Relaxed structures: amorphous SiO2/HfO2 with an oxide layer of 50% Ba and 50% Eu

Each slab has the added oxide between SiO2 below and HfO2 above. Learned potentials melted, quenched and relaxed it. DFT then relaxed only its middle, for up to 12 steps.

A slab (Ba4Eu4Hf24O106Si24), relaxed in r2SCAN:
162
Lattice="10.5 0 0 0 10.5 0 0 0 30" pbc="T T F"
O 2.996 5.014 5.288
O 5.246 6.572 5.628
O 5.366 3.873 5.689
Si 4.455 5.193 5.99
O 7.318 8.254 6.223
O 0.257 4.085 6.252
O 7.016 1.911 6.427
Si 1.819 4.564 6.355
O 10.146 8.079 6.577
Si 5.887 7.631 6.713
O 3.101 0.407 6.809
Si 5.922 2.995 6.949
O 2.465 3.141 6.876
O 1.563 6.036 7.019
O 4.772 8.794 6.966
Si 8.675 8.676 7.061
O 8.685 10.321 7.109
O 2.119 8.527 7.395
Si 8.118 1.306 7.461
Si 0.922 7.451 7.458
Si 3.418 9.474 7.542
Si 3.167 1.871 7.557
O 9.255 2.443 7.572
O 4.248 5.209 7.648
O 4.739 2.2 7.705
Si 10.026 3.853 7.705
O 6.521 4.073 8.04
O 9.201 5.213 8.106
O 6.17 6.789 8.086
O 8.483 7.932 8.486
Si 5.619 5.339 8.559
O 7.323 1.287 8.876
O 0.644 3.569 8.859
O 2.486 1.594 9.012
Si 9.276 6.598 9.005
O 0.328 7.123 8.951
O 3.622 9.763 9.144
Si 2.781 0.376 10.046
O 5.647 5.25 10.15
O 8.966 3.493 10.182
Si 0.117 3.281 10.419
Si 7.045 1.256 10.472
O 8.739 6.223 10.473
O 6.258 2.658 10.796
O 1.608 10.002 10.752
O 6.12 0.034 11.004
O 3.625 1.086 11.213
Si 8.851 4.781 11.195
O 8.425 1.122 11.311
O 0.843 2.211 11.284
Si 6.069 4.147 11.308
O 10.412 4.553 11.696
Ba 3.496 7.032 11.851
O 7.48 4.619 12.075
O 4.814 4.386 12.238
Si 1.176 9.75 12.332
O 10.063 9.916 12.495
O 5.249 8.537 12.626
Si 5.901 9.977 12.56
Si 8.79 0.414 12.746
Si 3.471 1.173 12.816
O 1.608 8.316 12.845
O 2.014 0.463 13.19
O 7.412 10.151 13.22
O 4.864 0.547 13.36
O 3.217 2.707 13.359
Eu 0.603 2.736 13.602
Si 4.168 4.052 13.72
O 9.27 1.474 13.843
O 3.409 5.431 14.041
O 5.346 3.62 14.694
O 9.703 4.024 14.933
Eu 7.415 4.471 15.175
Ba 0.239 7.55 15.325
O 6.747 6.516 15.367
O 1.584 3.194 15.544
Eu 4.529 6.905 15.671
O 2.719 8.125 16.048
O 8.512 8.547 16.159
Si 0.227 3.772 16.292
Ba 8.312 0.56 16.602
O 6.98 3.064 16.919
O 0.377 5.261 16.911
Ba 4.008 2.754 17.069
O 10.151 2.526 17.189
O 4.722 5.392 17.16
Hf 7.378 7.423 17.154
O 5.616 8.354 17.2
O 8.025 5.398 17.334
O 0.467 9.295 17.286
Hf 2.327 8.845 17.774
Si 7.487 4.059 18.071
O 3.566 10.212 18.675
O 6.464 0.032 18.82
O 8.847 7.725 18.88
O 8.699 3.544 19.034
O 3.619 7.473 18.962
O 1.128 7.574 18.966
O 9.064 0.415 19.106
O 1.137 0.461 19.075
O 3.591 4.012 19.133
Hf 4.709 5.658 19.133
Eu 10.346 5.665 19.095
O 0.954 3.751 19.183
O 6.41 4.399 19.263
Hf 5.224 9.06 19.281
Hf 10.349 9.275 19.349
Hf 10.411 2.072 19.365
O 6.287 7.089 19.357
Hf 7.551 0.362 20.536
Hf 2.565 0.423 20.632
Hf 2.362 3.763 20.678
Hf 2.407 7.398 20.704
Hf 7.808 7.523 20.654
O 6.522 2.022 20.791
Hf 7.621 3.579 20.81
O 1.366 5.684 20.813
O 1.308 9.171 20.83
O 1.232 2.044 20.946
O 6.535 9.119 20.901
O 8.68 5.639 20.963
O 3.7 2.069 21.109
O 9.092 2.177 21.084
O 3.967 5.784 21.082
O 9.094 9.118 21.066
O 3.88 9.164 21.061
O 7.922 7.39 22.747
O 2.657 0.402 22.762
O 7.908 0.402 22.751
O 2.658 3.88 22.76
O 7.909 3.879 22.752
O 2.671 7.39 22.757
O 5.197 7.389 22.945
O 10.449 7.389 22.948
O 5.186 0.392 22.957
O 10.438 0.392 22.958
O 5.187 3.885 22.956
O 10.439 3.885 22.958
Hf 4.07 2.139 23.248
Hf 9.322 2.138 23.241
Hf 4.082 5.638 23.239
Hf 9.335 5.637 23.234
Hf 4.082 9.14 23.241
Hf 9.334 9.139 23.233
Hf 1.412 0.39 24.349
Hf 6.665 0.391 24.34
Hf 1.414 3.885 24.348
Hf 6.665 3.885 24.34
Hf 1.42 7.387 24.341
Hf 6.672 7.388 24.333
O 2.708 2.141 24.729
O 7.959 2.14 24.72
O 2.716 5.638 24.712
O 7.966 5.637 24.703
O 2.716 9.141 24.713
O 7.967 9.142 24.702
O 0.264 2.138 24.771
O 5.517 2.14 24.769
O 0.275 5.641 24.765
O 5.527 5.643 24.761
O 0.274 9.135 24.764
O 5.528 9.136 24.763

A slab (Ba4Eu4Hf24O106Si24), relaxed in r2SCAN:
162
Lattice="10.5 0 0 0 10.5 0 0 0 30" pbc="T T F"
O 10.183 8.895 5.478
O 0.717 1.18 5.701
O 9.416 6.224 5.749
O 10.373 3.712 5.827
O 7.665 4.291 6.098
O 4.187 0.811 6.196
O 5.076 3.48 6.241
Si 9.2 7.764 6.244
Si 0.645 10.102 6.173
O 7.568 8.087 6.297
O 2.205 9.547 6.329
O 2.51 2.918 6.378
Si 9.216 4.729 6.402
Si 0.905 2.618 6.503
O 4.89 8.663 6.651
Si 3.995 2.358 6.77
Si 6.223 4.49 6.846
O 5.842 6.102 6.808
Si 3.746 9.859 6.869
Si 6.169 7.696 7.106
O 10.27 10.38 7.506
O 9.73 7.758 7.778
O 9.373 4.705 8.033
O 0.59 2.769 8.123
O 4.166 2.169 8.39
O 6.368 3.982 8.374
Si 9.988 9.17 8.52
O 3.679 10.112 8.489
O 6.127 0.39 8.671
O 6.428 7.874 8.73
Si 10.389 3.931 9.045
O 0.977 9.071 9.14
Si 4.596 0.791 9.152
O 8.571 9.499 9.197
O 0.924 4.948 9.772
Si 7.253 10.241 9.761
Si 6.234 4.426 9.979
O 9.743 2.986 10.224
Si 6.085 7.616 10.24
O 7.782 1.093 10.429
O 6.46 6.021 10.417
O 4.553 7.705 10.608
O 4.502 1.077 10.715
O 4.908 3.784 10.685
O 7.442 3.752 10.762
Si 0.966 8.79 10.78
O 6.744 9.028 10.836
O 0.338 7.273 10.877
Si 8.381 2.472 10.987
Si 1.087 5.827 11.148
O 2.471 8.881 11.346
O 2.661 6.228 11.472
Si 4.531 2.464 11.632
Si 3.429 7.651 11.732
O 0.082 9.752 11.766
O 3.096 2.645 12.329
O 0.515 5.121 12.437
O 8.587 2.275 12.539
O 5.519 2.168 12.872
Ba 0.51 2.574 12.975
Ba 8.998 6.905 13.172
O 4.063 7.688 13.209
Si 0.513 9.66 13.422
O 1.647 0.25 13.723
O 0.849 8.118 13.688
Ba 3.255 4.834 13.882
Eu 7.296 2.986 14.223
Eu 3.672 1.172 14.342
O 5.978 4.923 14.332
O 9.628 9.985 14.307
O 8.909 4.565 14.489
Si 4.473 8.089 14.798
O 2.21 2.726 15.062
O 6.045 7.705 15.053
O 3.984 9.558 15.166
O 9.348 1.894 15.422
O 5.674 2.145 15.566
O 9.33 6.872 15.643
Si 9.317 0.29 15.737
O 3.816 6.84 15.683
Si 9.118 5.307 15.911
Hf 5.816 5.906 15.943
Ba 1.111 7.871 16.224
O 4.426 4.312 16.516
O 7.941 10.335 16.487
O 0.152 0.043 16.707
Eu 0.832 2.45 16.668
O 10.423 4.719 16.734
O 7.602 5.091 16.691
Si 4.977 2.766 16.852
O 3.812 1.706 17.269
O 5.902 3.188 18.181
O 5.686 6.205 18.341
O 1.744 3.759 18.415
O 1.978 9.195 18.443
O 1.786 6.431 18.496
O 9.174 9.019 18.531
Hf 7.55 10.305 18.471
Hf 3.579 0.063 18.613
O 9.092 1.104 18.618
O 1.757 1.191 18.563
O 9.014 3.758 18.647
Eu 3.612 5.026 18.561
O 5.609 0.477 18.654
O 8.982 6.266 18.656
Hf 7.371 4.921 18.837
Hf 0.165 5.012 18.903
Hf 0.244 10.268 18.905
O 4.054 8.732 19.601
O 7.074 8.687 19.731
Hf 5.59 2.17 20.015
Hf 5.529 7.452 20.044
Hf 2.071 7.723 19.99
Hf 9.023 7.669 20.046
Hf 8.986 2.408 20.144
Hf 1.971 2.495 20.096
O 3.848 3.386 20.053
O 7.141 3.504 20.312
O 0.331 8.774 20.331
O 3.658 0.919 20.421
O 0.254 3.576 20.41
O 7.325 0.972 20.487
O 7.248 6.219 20.521
O 0.244 6.29 20.535
O 3.732 6.34 20.492
O 0.238 1.021 20.571
O 2.001 2.162 22.164
O 5.5 2.159 22.165
O 9.006 2.164 22.166
O 1.999 7.411 22.163
O 5.503 7.408 22.161
O 9.011 7.413 22.164
O 1.997 4.884 22.361
O 5.499 4.881 22.358
O 9.001 4.884 22.358
O 2.002 10.134 22.364
O 5.5 10.131 22.358
O 9.003 10.134 22.363
Hf 3.75 0.747 22.649
Hf 7.25 0.746 22.65
Hf 0.249 6.001 22.647
Hf 3.748 5.996 22.643
Hf 7.249 5.996 22.645
Hf 0.252 0.749 22.651
Hf 1.996 3.411 23.75
Hf 5.497 3.41 23.749
Hf 9 3.413 23.75
Hf 2.001 8.66 23.75
Hf 5.5 8.658 23.747
Hf 9.003 8.662 23.752
O 0.25 2.119 24.123
O 3.748 2.114 24.123
O 7.246 2.115 24.121
O 0.25 7.367 24.123
O 3.752 7.362 24.116
O 7.251 7.364 24.116
O 0.246 4.561 24.176
O 3.749 4.556 24.171
O 7.248 4.557 24.172
O 0.253 9.81 24.18
O 3.752 9.804 24.174
O 7.249 9.806 24.175

A slab (Ba4Eu4Hf24O106Si24), relaxed in r2SCAN:
162
Lattice="10.5 0 0 0 10.5 0 0 0 30" pbc="T T F"
O 1.71 0.561 5.449
O 2.025 3.406 5.576
O 2.77 6.049 5.839
O 9.518 6.581 5.829
O 8.828 3.955 5.887
O 10.242 9.147 5.923
O 4.935 7.755 5.952
O 2.35 8.626 5.957
Si 1.447 2 6.17
O 10.325 1.927 6.293
Si 1.227 9.735 6.292
O 7.623 1.511 6.397
Si 3.375 7.465 6.407
O 7.717 8.217 6.503
Si 2.111 4.739 6.553
Si 9.323 7.994 6.611
Si 8.882 2.516 6.664
Si 9.522 5.212 6.671
Si 6.15 8.318 6.923
O 5.924 9.937 7.016
O 0.576 4.932 7.051
Si 6.875 0.625 7.564
O 2.175 1.933 7.627
O 3.033 4.495 7.848
O 1.116 10.161 7.882
O 8.635 5.38 8.039
O 3.365 7.484 8.032
O 9.944 7.774 8.117
O 8.842 2.826 8.262
O 5.944 7.46 8.303
O 8.086 10.448 8.409
O 5.98 1.523 8.556
Si 1.67 0.915 8.779
Si 8.258 4.146 9.014
Si 4.543 7.228 9.122
O 6.67 3.954 9.237
Si 3.426 4.403 9.384
O 0.145 1.136 9.453
Si 9.241 0.234 9.638
Si 5.844 2.658 9.698
O 4.304 5.735 9.733
Si 10.44 7.932 9.655
O 4.308 3.121 9.801
O 2.786 0.743 9.894
O 1.536 8.093 9.965
O 2.014 4.138 10.14
O 9.696 9.264 10.168
O 4.144 8.242 10.38
O 8.859 4.343 10.473
O 10.116 6.583 10.457
O 8.474 0.881 10.877
Si 2.643 8.251 11.127
O 6.366 2.305 11.174
Si 9.617 5.398 11.424
Si 2.79 0.773 11.533
Si 1.712 3.705 11.671
O 1.772 2.064 11.937
O 2.378 9.691 11.89
Si 7.616 1.623 12.048
O 0.327 4.458 12.067
O 4.191 0.948 12.229
O 2.677 7.078 12.243
O 2.921 4.4 12.527
O 8.748 6.072 12.588
O 8.47 2.655 12.883
O 6.879 0.563 13.039
O 6.755 7.966 13.06
Eu 5.272 9.588 13.2
Si 2.859 5.868 13.365
Ba 5.12 3.082 13.531
Si 8.184 7.394 13.533
O 9.338 8.492 13.761
Ba 9.854 0.447 14.075
O 4.181 5.925 14.284
O 1.634 5.679 14.378
Ba 9.783 4.309 14.797
O 8.046 6.587 14.948
O 3.985 9.897 14.968
O 6.291 3.467 15.619
O 2.34 7.917 15.667
O 8.87 2.022 15.792
O 1.305 10.299 15.842
Si 2.73 9.485 15.939
Eu 6.394 5.709 16.164
Hf 2.722 6.08 16.23
Ba 10.139 7.736 16.286
Hf 7.554 2.793 16.935
O 8.241 4.709 16.928
O 4.391 5.281 16.898
O 1.041 5.351 16.871
O 3.108 9.527 17.523
O 6.755 1.441 18.322
Eu 1.147 0.189 18.404
O 2.817 6.702 18.429
O 9.723 9.236 18.37
O 2.954 1.511 18.547
O 6.47 6.513 18.457
O 6.656 9.269 18.471
Eu 4.756 0.094 18.57
O 9.659 1.382 18.555
O 6.396 3.994 18.553
O 9.911 4.05 18.726
O 9.855 6.573 18.677
O 2.866 4.191 18.762
Hf 1.085 5.19 18.963
Hf 4.635 5.155 18.956
Hf 8.22 5.196 19.017
Hf 8.216 10.441 19.019
O 1.302 8.976 19.922
Hf 6.439 7.902 20.017
O 4.58 8.913 20.022
Hf 2.871 2.652 20.143
Hf 2.912 7.817 20.116
Hf 9.975 7.969 20.096
Hf 6.389 2.608 20.174
Hf 9.936 2.6 20.16
O 4.69 3.732 20.394
O 8.116 3.731 20.407
O 1.134 3.756 20.441
O 8.214 9.005 20.449
O 4.801 1.229 20.539
O 1.112 1.259 20.53
O 4.668 6.462 20.521
O 8.083 1.203 20.615
O 1.172 6.506 20.574
O 8.088 6.509 20.567
O 2.906 2.382 22.225
O 6.406 2.389 22.23
O 9.9 2.385 22.219
O 2.915 7.63 22.22
O 6.421 7.637 22.224
O 9.905 7.631 22.215
O 2.911 5.103 22.42
O 6.41 5.109 22.427
O 9.91 5.103 22.416
O 2.913 10.355 22.412
O 6.411 10.359 22.419
O 9.908 10.358 22.409
Hf 1.159 0.97 22.698
Hf 4.661 0.973 22.71
Hf 8.159 0.977 22.704
Hf 1.16 6.216 22.702
Hf 4.661 6.221 22.709
Hf 8.163 6.224 22.706
Hf 2.907 3.632 23.812
Hf 6.408 3.639 23.816
Hf 9.907 3.633 23.808
Hf 2.913 8.884 23.803
Hf 6.416 8.886 23.808
Hf 9.911 8.885 23.799
O 1.152 2.336 24.173
O 4.654 2.339 24.186
O 8.159 2.344 24.182
O 1.158 4.779 24.236
O 4.655 4.782 24.241
O 8.16 4.787 24.237
O 1.161 7.588 24.168
O 4.666 7.589 24.179
O 8.171 7.593 24.181
O 1.162 10.03 24.223
O 4.661 10.03 24.233
O 8.164 10.037 24.23

A slab (Ba4Eu4Hf24O106Si24), relaxed in r2SCAN:
162
Lattice="10.5 0 0 0 10.5 0 0 0 30" pbc="T T F"
O 8.546 9.016 5.36
O 9.991 1.163 5.557
O 8.214 6.169 5.589
O 1.482 3.083 5.985
O 9.409 3.753 6.002
Si 7.879 7.685 6.123
Si 9.007 10.452 6.111
O 6.736 4.058 6.185
O 7.59 0.715 6.328
Si 10.462 2.546 6.346
O 2.165 5.665 6.268
O 6.249 7.796 6.278
Si 8.198 4.75 6.432
O 4.088 3.887 6.606
O 3.49 7.952 6.572
Si 2.477 4.132 6.753
O 5.176 10.099 6.794
Si 4.969 8.501 7.016
Si 5.566 3.624 7.234
Si 2.273 7.023 7.167
O 0.841 7.789 7.216
Si 6.334 0.602 7.346
O 9.816 9.944 7.436
O 5.664 2.043 7.546
O 8.616 7.689 7.561
O 10.492 2.224 7.928
Si 10.016 8.405 7.937
O 8.33 4.993 8.049
O 2.137 4.033 8.338
O 5.89 4.426 8.633
O 4.992 8.235 8.605
O 6.987 0.029 8.711
O 2.608 6.528 8.692
Si 0.878 3.164 9.031
Si 7.31 4.896 9.313
O 10.149 8.437 9.568
O 0.571 4.597 9.881
Si 2.012 5.53 9.886
O 1.38 2.019 10.04
O 7.094 6.252 10.086
O 8.09 3.777 10.232
Si 6.991 0.137 10.328
Eu 5.584 7.693 10.53
O 6.487 1.653 10.602
O 3.11 4.528 10.605
O 8.544 10.325 10.675
Si 9.762 9.3 10.895
O 1.78 6.585 11.164
O 6.081 9.683 11.247
O 0.498 10.318 11.239
Si 0.683 1.425 11.4
O 5.55 3.989 11.425
O 9.868 2.347 11.607
Si 8.712 3.522 11.698
Si 4.162 4.679 11.85
O 3.469 8.699 11.84
Si 6.132 2.531 11.901
O 4.27 6.34 11.981
Si 2.85 7.273 12.215
O 9.482 8.356 12.181
O 9.238 4.761 12.513
Eu 3.534 0.344 12.555
O 1.739 1.647 12.584
O 7.529 2.876 12.665
O 5.121 1.81 12.892
Ba 1.104 4.335 13.036
O 3.659 4.149 13.243
O 7.367 7.093 13.404
Si 8.807 7.787 13.54
O 2.325 7.173 13.718
O 9.847 6.835 14.369
O 3.835 0.002 14.641
O 8.468 9.083 14.57
Ba 7.93 4.854 14.728
Ba 5.553 8.397 14.688
O 10.118 3.03 15.321
Ba 4.531 3.102 15.301
O 2.012 4.843 15.513
Eu 1.145 6.961 15.584
O 9.29 0.51 16.139
O 7.566 2.609 16.084
Si 8.638 9.519 16.134
Si 9.055 2.123 16.239
Hf 1.055 3.641 16.648
O 5.538 5.275 16.573
Eu 3.017 10.498 16.639
O 2.344 2.162 16.718
O 1.586 8.865 16.734
O 7.163 9.423 16.836
O 9.611 8.533 16.973
O 4.536 8.759 17.077
O 0.141 5.436 17.331
O 9.898 2.467 17.692
Hf 5.828 5.213 18.408
Hf 0.484 8.885 18.386
Hf 5.837 9.139 18.363
O 7.554 4.284 18.525
O 4.383 0.562 18.65
O 1.72 0.123 18.771
O 1.82 7.231 18.812
O 6.598 7.198 18.809
O 4.984 3.218 18.913
O 1.541 3.698 18.917
O 6.668 0.593 18.996
Hf 0.447 1.692 19.201
Hf 0.49 5.713 19.212
O 9.757 10.405 19.225
O 9.824 7.494 19.434
Si 5.422 1.705 19.491
O 4.113 5.516 19.697
O 4.347 8.826 20.02
Hf 3.162 3.683 20.227
Hf 3.112 0.052 20.281
Hf 8.181 0.387 20.308
Hf 8.149 3.777 20.285
Hf 8.055 7.066 20.252
Hf 3.125 7.24 20.314
O 9.393 2.117 20.405
O 9.462 5.246 20.397
O 4.277 1.792 20.729
O 1.783 1.908 20.748
O 6.803 2.113 20.72
O 7.402 8.99 20.672
O 1.868 5.44 20.807
O 6.904 5.422 20.818
O 1.847 8.944 20.806
O 2.929 0.202 22.399
O 8.181 0.204 22.407
O 2.928 3.706 22.4
O 8.178 3.707 22.407
O 2.93 7.204 22.399
O 8.181 7.203 22.406
O 0.402 0.209 22.598
O 5.654 0.211 22.598
O 0.4 3.709 22.596
O 5.653 3.71 22.599
O 0.403 7.208 22.597
O 5.654 7.21 22.6
Hf 1.516 1.96 22.883
Hf 6.768 1.96 22.89
Hf 1.517 5.459 22.884
Hf 6.768 5.46 22.892
Hf 1.518 8.958 22.884
Hf 6.769 8.96 22.891
Hf 4.181 0.208 23.984
Hf 9.433 0.208 23.991
Hf 4.181 3.708 23.985
Hf 9.433 3.708 23.99
Hf 4.181 7.209 23.985
Hf 9.433 7.208 23.989
O 0.079 1.96 24.411
O 2.886 1.957 24.354
O 5.327 1.959 24.412
O 8.137 1.96 24.363
O 0.081 5.458 24.41
O 2.888 5.46 24.355
O 5.328 5.458 24.413
O 8.138 5.46 24.366
O 0.08 8.96 24.41
O 2.888 8.956 24.357
O 5.327 8.961 24.412
O 8.139 8.956 24.364

A slab (Ba4Eu4Hf24O106Si24), relaxed in r2SCAN:
162
Lattice="10.5 0 0 0 10.5 0 0 0 30" pbc="T T F"
O 1.194 2.421 5.379
O 9.444 0.815 5.739
O 3.773 2.955 5.804
O 1.853 4.984 5.762
O 1.628 7.661 5.857
O 5.391 8.342 6.013
O 7.312 9.922 6.038
Si 2.246 3.444 6.097
O 3.962 6.274 6.083
O 5.031 0.62 6.153
Si 0.433 1.247 6.201
O 1.341 10.381 6.158
O 9.752 8.802 6.327
Si 2.404 6.354 6.452
O 6.418 5.698 6.584
Si 0.856 8.887 6.595
Si 5.823 9.786 6.627
Si 8.786 10.09 6.591
Si 4.861 2.137 6.711
O 6.269 3.005 6.723
Si 5.295 6.881 6.727
Si 6.443 4.4 7.576
O 0.125 1.775 7.704
O 2.088 3.343 7.696
O 2.34 6.485 8.081
O 1.108 8.76 8.193
O 8.699 10.322 8.206
O 4.353 1.982 8.263
O 5.27 7.155 8.329
O 5.719 9.681 8.255
O 5.158 4.375 8.572
O 7.704 4.504 8.607
Si 0.986 2.712 8.684
Si 1.553 7.498 9.095
Si 5.941 8.342 9.184
O 0.121 3.906 9.332
Si 4.762 2.978 9.429
O 7.537 8.299 9.454
O 1.487 1.608 9.703
O 0.393 6.566 9.7
Si 8.512 9.659 9.678
O 6.072 2.381 10.102
Si 7.943 4.415 10.23
O 2.403 8.046 10.345
Si 0.255 5.139 10.387
O 7.639 0.284 10.546
O 9.754 9.206 10.508
O 3.6 2.731 10.574
O 5.268 8.544 10.625
O 8.393 2.913 10.707
Si 2.524 1.507 10.89
O 9.214 5.229 10.941
Si 7.243 1.758 11.03
O 6.649 5.047 10.995
O 3.072 0.004 11.085
O 1.398 4.958 11.584
Si 2.473 9.051 11.619
O 4.136 5.486 11.816
O 1.606 1.797 12.214
Si 5.274 8.45 12.225
Si 5.728 5.482 12.269
O 6.93 1.948 12.579
Si 2.76 5.032 12.566
Ba 9.291 8.015 12.644
O 3.692 8.441 12.589
O 1.257 9.093 12.641
O 6.046 7.058 12.651
O 3.172 3.541 13.095
O 5.943 9.662 13.051
Ba 9.298 3.566 13.483
Si 2.262 2.273 13.605
O 6.085 4.604 13.564
O 2.46 5.83 13.951
O 8.923 5.814 14.047
Eu 5.472 2.454 14.194
O 3.365 1.291 14.296
O 1.156 2.649 14.704
Si 6.385 9.702 14.671
O 7.577 8.631 14.799
Ba 2.463 9.182 14.892
O 6.654 0.749 15.159
Eu 7.21 6.16 15.301
O 5.052 9.278 15.552
O 4.17 3.607 15.68
Hf 3.239 5.366 15.782
O 4.905 6.319 15.784
Eu 2.638 2.233 16.479
O 7.364 4.198 16.619
O 2.586 7.15 16.888
O 2.487 0.106 17.177
Eu 4.856 7.954 17.238
O 2.189 4.332 17.254
O 7.193 7.303 17.304
Ba 7.436 0.564 17.777
Hf 7.028 3.993 18.488
O 5.801 2.393 18.629
Hf 1.856 7.364 18.733
O 0.709 2.06 18.826
O 3.128 2.269 18.775
O 5.676 5.677 18.801
O 0.512 5.779 18.787
O 0.791 9.16 18.827
O 6.149 9.039 18.909
Hf 2.034 0.442 19.043
O 8.498 2.781 19.144
Hf 1.95 3.99 19.216
Hf 7.142 7.162 19.209
O 3.491 8.479 19.215
O 2.94 5.853 19.525
O 8.174 5.394 19.562
O 8.932 0.235 19.922
O 8.825 7.721 20.166
O 3.562 0.37 20.332
Hf 9.845 2.014 20.282
Hf 4.695 2.154 20.279
Hf 9.916 5.851 20.389
Hf 10.094 9.243 20.436
Hf 4.895 9.331 20.432
Hf 4.631 5.434 20.5
O 3.414 3.773 20.667
O 0.433 3.967 20.764
O 0.808 0.416 20.901
O 5.969 0.507 20.909
O 5.949 3.899 20.862
O 5.756 7.348 20.88
O 0.787 7.422 20.877
O 4.765 2.178 22.522
O 10.015 2.179 22.52
O 4.764 5.68 22.521
O 10.014 5.681 22.519
O 4.764 9.178 22.519
O 10.014 9.181 22.519
O 2.043 2.172 22.716
O 7.293 2.173 22.717
O 2.042 5.67 22.716
O 7.293 5.671 22.718
O 2.042 9.172 22.716
O 7.292 9.172 22.715
Hf 0.929 0.422 23.005
Hf 6.179 0.421 23.004
Hf 0.93 3.922 23.004
Hf 6.18 3.923 23.006
Hf 0.93 7.422 23.002
Hf 6.18 7.422 23.004
Hf 3.515 2.171 24.106
Hf 8.766 2.172 24.106
Hf 3.515 5.671 24.105
Hf 8.766 5.672 24.104
Hf 3.516 9.17 24.104
Hf 8.766 9.172 24.105
O 2.37 0.421 24.53
O 4.811 0.423 24.476
O 7.62 0.422 24.529
O 10.061 0.427 24.478
O 2.369 3.92 24.531
O 4.81 3.926 24.477
O 7.62 3.922 24.533
O 10.061 3.927 24.474
O 2.37 7.42 24.528
O 4.811 7.426 24.477
O 7.621 7.422 24.53
O 10.061 7.427 24.475

A slab (Ba4Eu4Hf24O106Si24), relaxed in r2SCAN:
162
Lattice="10.5 0 0 0 10.5 0 0 0 30" pbc="T T F"
O 4.05 3.231 5.474
O 6.595 4.036 5.546
O 1.349 4.02 5.726
O 7.47 6.649 5.737
O 6.12 1.372 5.883
O 5.039 7.69 5.892
O 3.249 5.728 5.957
Si 5.555 2.891 6.058
O 9.084 4.483 6.145
O 6.96 9.418 6.093
Si 2.902 4.169 6.206
Si 7.578 5.099 6.311
Si 6.583 7.89 6.373
O 8.576 0.774 6.565
Si 0.034 3.964 6.711
Si 3.808 7.034 6.721
Si 7.029 0.372 6.819
O 2.605 8.134 6.83
O 0.008 2.388 7.098
O 0.534 10.145 7.062
Si 9.966 0.881 7.375
O 5.448 2.96 7.665
Si 1.488 8.949 7.716
O 2.979 3.756 7.798
O 6.995 5.216 7.846
O 0.316 5.029 7.902
O 6.71 7.757 7.997
O 4.504 6.445 8.095
O 0.514 7.755 8.272
O 6.599 0.377 8.444
Si 4.164 3.02 8.622
Si 6.077 6.374 8.564
O 2.411 9.719 8.802
O 9.461 0.794 8.905
Si 0.559 6.25 8.913
O 3.743 1.508 9.03
O 2.019 6.061 9.609
Si 2.605 0.577 9.66
O 1.29 1.461 9.666
O 4.775 3.734 9.932
Si 6.32 0.139 10.036
O 9.938 6.253 10.071
Si 10.274 1.401 10.182
O 6.055 6.165 10.171
O 5.026 9.621 10.198
O 10.003 2.979 10.462
O 7.569 3.619 10.482
O 5.957 1.591 10.818
Si 6.037 3.204 10.826
O 7.506 9.979 10.847
O 2.97 8.05 11.04
Si 2.493 6.514 11.088
O 2.917 0.156 11.199
Si 3.88 9.357 11.316
Si 8.871 3.554 11.453
O 10.081 0.62 11.594
O 3.759 5.671 11.606
Si 5.378 5.768 11.609
Si 10.076 6.312 11.692
O 5.828 4.246 12.122
O 1.204 6.21 12.059
O 9.368 4.916 12.177
O 9.453 7.574 12.371
O 5.891 6.969 12.578
O 8.675 2.514 12.699
Eu 8.023 9.101 12.722
O 4.476 9.257 12.808
Si 9.781 1.296 13.102
Si 5.15 7.997 13.679
O 0.57 1.811 13.869
O 8.919 0.216 13.961
O 6.425 8.762 14.338
O 3.992 7.237 14.436
Ba 1.178 4.368 14.501
Ba 6.91 3.269 15.044
O 9.726 6.137 15.399
Ba 2.877 10.294 15.371
O 9.582 3.519 15.763
O 4.883 1.635 15.886
O 4.895 4.582 15.89
Eu 6.27 10.154 16.331
Ba 9.987 1.128 16.55
Si 9.303 4.946 16.453
Eu 4.083 6.649 16.614
O 4.568 8.868 16.636
O 2.448 4.783 16.818
O 7.703 5.089 16.798
O 1.345 8.665 16.81
O 2.261 1.867 16.882
Hf 4 3.161 16.888
Eu 9.812 7.686 17.037
O 7.551 1.414 17.077
O 7.974 8.969 17.286
O 10.35 5.341 17.681
O 5.639 3.324 18.378
O 5.642 6.772 18.443
O 2.824 6.784 18.642
O 8.238 3.479 18.729
O 8.243 6.75 18.703
O 3.331 10.404 18.7
O 0.703 0.041 18.78
O 3.121 3.389 18.788
Hf 1.63 4.919 18.763
Hf 6.983 5.101 18.782
Hf 1.852 8.867 18.757
O 6.202 10.334 18.836
Hf 1.986 1.517 18.883
Hf 7.019 1.781 18.969
Hf 6.964 8.398 19.027
O 0.57 2.962 19.107
O 0.228 7.804 19.185
Hf 4.206 6.803 20.198
Hf 4.402 3.411 20.326
Hf 9.491 3.459 20.265
O 5.493 5.105 20.302
O 0.224 5.198 20.295
Hf 9.469 6.799 20.313
Hf 4.539 10.338 20.28
O 5.484 1.683 20.396
O 5.398 8.481 20.379
O 8.285 1.777 20.574
O 8.139 8.418 20.633
O 2.891 8.59 20.621
O 2.944 1.612 20.7
O 2.939 5.091 20.652
O 8.155 5.105 20.657
O 4.107 3.355 22.341
O 9.357 3.357 22.335
O 4.105 6.853 22.334
O 9.355 6.855 22.329
O 4.11 10.359 22.34
O 9.359 10.36 22.333
O 1.577 3.356 22.535
O 6.826 3.354 22.533
O 1.574 6.856 22.524
O 6.825 6.855 22.523
O 1.58 10.358 22.534
O 6.827 10.355 22.531
Hf 2.694 1.608 22.825
Hf 7.943 1.605 22.818
Hf 2.691 5.108 22.818
Hf 7.941 5.106 22.812
Hf 2.691 8.605 22.816
Hf 7.941 8.605 22.81
Hf 0.102 3.356 23.924
Hf 5.355 3.354 23.926
Hf 0.102 6.855 23.916
Hf 5.354 6.853 23.918
Hf 0.105 10.355 23.921
Hf 5.356 10.353 23.925
O 1.248 1.606 24.348
O 4.057 1.608 24.304
O 6.5 1.602 24.344
O 9.306 1.608 24.295
O 1.247 5.109 24.342
O 4.055 5.109 24.296
O 6.499 5.106 24.34
O 9.304 5.111 24.291
O 1.249 8.603 24.34
O 4.057 8.604 24.291
O 6.5 8.601 24.34
O 9.306 8.607 24.286
